Relaxed surfaces of Hg3CdTe4 (P-43m)

Miller indices refer to the conventional cell with roughly a = 6.6 Å. A slab's termination, or an adsorbate's site, needn't be the most stable one. Unless it was free, the lattice is the bulk crystal's, which may come from another functional.

A (100) slab (2 Cd, 6 Hg and 8 Te atoms), relaxed in r2SCAN+rVV10:
16
Lattice="6.5247 0 0 0 6.5247 0 0 0 27.4294" pbc="T T F"
Hg 3.262 0 8.621
Te 5.131 1.86 8.749
Te 1.393 4.665 8.749
Cd 0 0 10.442
Hg 3.262 3.262 10.441
Te 1.722 1.535 12.094
Te 4.803 4.99 12.094
Hg 0 3.262 13.43
Hg 3.262 0 13.999
Te 4.99 1.722 15.335
Te 1.535 4.803 15.335
Cd 0 0 16.987
Hg 3.262 3.262 16.988
Te 1.86 1.393 18.68
Te 4.665 5.131 18.68
Hg 0 3.262 18.808

A (100) slab (2 Cd, 6 Hg and 8 Te atoms), relaxed in r2SCAN+rVV10 with the first 8 atoms held:
16
Lattice="6.5247 0 0 0 6.5247 0 0 0 25.8008" pbc="T T F"
Hg 3.262 0 10.452
Hg 0 3.262 10.452
Te 4.896 1.629 12.086
Te 1.629 4.896 12.086
Cd 0 0 13.715
Hg 3.262 3.262 13.715
Te 1.629 1.629 15.343
Te 4.896 4.896 15.343
Hg 3.262 3.262 5.536
Cd 0 0 8.702
Te 1.867 1.867 8.759
Te 4.658 4.658 8.759
Hg 3.262 0 17.03
Hg 0 3.262 17.03
Te 5.533 0.991 18.624
Te 0.991 5.533 18.624

A (210) slab (4 Cd, 12 Hg and 16 Te atoms), relaxed in r2SCAN+rVV10 with the first 14 atoms held:
32
Lattice="6.5247 0 0 0 14.5897 0 0 0 27.5107" pbc="T T F"
Hg 3.262 0 11.567
Hg 0 7.295 11.567
Te 1.629 2.19 12.293
Te 4.896 9.487 12.298
Hg 3.262 4.377 13.026
Cd 0 11.672 13.026
Te 1.629 6.564 13.759
Te 4.896 13.857 13.754
Hg 0 1.459 14.485
Hg 3.262 8.754 14.485
Te 4.896 3.651 15.215
Te 1.629 10.943 15.211
Cd 0 5.836 15.944
Hg 3.262 13.131 15.944
Te 1.392 3.819 7.837
Hg 3.25 2.064 8.499
Te 1.366 8.184 9.239
Te 5.094 0.394 9.368
Hg 2.707 5.823 9.36
Cd 6.473 2.758 10.083
Hg 2.696 10.136 10.709
Te 1.432 12.569 10.738
Te 4.911 5.046 10.84
Te 1.636 0.782 16.678
Te 4.686 7.841 16.774
Hg 5.96 10.272 16.806
Hg 3.19 3.108 17.414
Cd 5.929 0.043 18.142
Te 1.797 5.446 18.156
Te 4.633 12.233 18.265
Hg 6.476 3.769 19.016
Te 4.625 2.007 19.68

A (110) slab (3 Cd, 9 Hg and 12 Te atoms), relaxed in r2SCAN+rVV10 with the first 8 atoms held:
24
Lattice="6.5247 0 0 0 9.2273 0 0 0 25.9178" pbc="T T F"
Te 1.629 0 11.811
Hg 3.262 2.307 11.807
Te 1.629 4.614 11.804
Hg 3.262 6.92 11.807
Cd 0 0 14.114
Te 4.896 2.303 14.114
Hg 0 4.614 14.114
Te 4.896 6.924 14.114
Te 1.556 0 6.959
Te 1.517 4.614 6.99
Hg 2.832 2.318 7.807
Hg 2.832 6.91 7.807
Hg 0.151 0 9.366
Cd 0.083 4.614 9.405
Te 4.978 2.296 9.557
Te 4.978 6.932 9.557
Te 1.712 0 16.358
Te 1.717 4.614 16.364
Hg 3.397 2.305 16.552
Hg 3.397 6.922 16.552
Hg 6.105 0 18.125
Cd 6.104 4.614 18.114
Te 4.804 2.309 18.963
Te 4.804 6.918 18.963

A (310) slab (5 Cd, 15 Hg and 20 Te atoms), relaxed in r2SCAN+rVV10 with the first 24 atoms held:
40
Lattice="6.5247 0 0 0 20.6329 0 0 0 27.7914" pbc="T T F"
Te 4.896 4.123 11.315
Hg 3.262 9.285 11.317
Te 4.896 14.446 11.318
Hg 3.262 19.601 11.317
Te 1.629 1.033 12.345
Hg 0 6.19 12.348
Cd 0 16.506 12.348
Te 1.629 11.346 12.351
Hg 3.262 3.095 13.38
Te 4.896 8.256 13.381
Hg 3.262 13.411 13.38
Te 4.896 18.566 13.378
Hg 0 0 14.412
Te 1.629 5.157 14.415
Cd 0 10.316 14.412
Te 1.629 15.476 14.408
Te 4.896 2.067 15.445
Hg 3.262 7.222 15.443
Te 4.896 12.377 15.442
Hg 3.262 17.538 15.443
Cd 0 4.127 16.475
Te 1.629 9.286 16.472
Hg 0 14.443 16.475
Te 1.629 19.6 16.478
Te 1.323 3.296 8.161
Hg 3.177 1.473 8.557
Te 5.044 20.362 9.183
Hg 2.694 5.065 9.906
Te 1.452 7.456 10.125
Te 1.211 17.932 10.143
Cd 6.442 1.948 10.278
Hg 3.076 16.143 10.565
Hg 6.335 7.585 17.224
Hg 3.157 1.172 17.496
Te 4.482 5.785 17.649
Te 4.714 16.283 17.659
Cd 5.933 18.694 17.895
Te 1.759 3.374 18.614
Hg 6.416 1.626 19.235
Te 4.57 20.431 19.64
